Relaxed crystal structures

Ca2LaPd (Pnma), relaxed in r2SCAN:
{"group": "Pnma", "cell": {"a": 7.608, "b": 10.201, "c": 6.65}, "sites": [["La", "4c", 0.0454, 0.25, 0.8554], ["Ca", "8d", 0.1746, 0.0685, 0.3336], ["Pd", "4c", 0.8797, 0.25, 0.4567]]}

Ca3La2Pd2 (C2/c), relaxed in r2SCAN:
{"group": "C2/c", "cell": {"a": 17.139, "b": 6.765, "c": 7.579, "beta": 96.28}, "sites": [["Ca", "4e", 0, 0.0797, 0.25], ["La", "8f", 0.0896, 0.398, 0.9146], ["Ca", "8f", 0.2142, 0.0746, 0.3183], ["Pd", "8f", 0.1085, 0.2169, 0.5851]]}

Ca2LaPd2 (R-3), relaxed in r2SCAN:
{"group": "R-3", "cell": {"a": 8.986, "c": 17.427}, "sites": [["La", "3a", 0, 0, 0], ["La", "6c", 0, 0, 0.2041], ["Ca", "18f", 0.4109, 0.09, 0.9266], ["Pd", "18f", 0.3082, 0.0595, 0.1001]]}

CaLaPd (Pnma), relaxed in r2SCAN:
{"group": "Pnma", "cell": {"a": 7.476, "b": 5.084, "c": 9.061}, "sites": [["Ca", "4c", 0.0143, 0.25, 0.6666], ["La", "4c", 0.1452, 0.25, 0.0858], ["Pd", "4c", 0.2587, 0.25, 0.4058]]}

Ca2AcPd (Pnma), relaxed in r2SCAN:
{"group": "Pnma", "cell": {"a": 7.724, "b": 10.479, "c": 6.674}, "sites": [["Ac", "4c", 0.0445, 0.25, 0.8552], ["Ca", "8d", 0.1744, 0.0693, 0.3347], ["Pd", "4c", 0.8842, 0.25, 0.4373]]}

Ca5La4Pd6 (R3), relaxed in r2SCAN:
{"group": "R3", "cell": {"a": 9.005, "c": 17.332}, "sites": [["Ca", "3a", 0, 0, 0], ["La", "3a", 0, 0, 0.2076], ["Ca", "3a", 0, 0, 0.8045], ["Ca", "9b", 0.4092, 0.0945, 0.9323], ["La", "9b", 0.5936, 0.9157, 0.0785], ["Pd", "9b", 0.3094, 0.051, 0.1044], ["Pd", "9b", 0.6807, 0.9384, 0.9048]]}
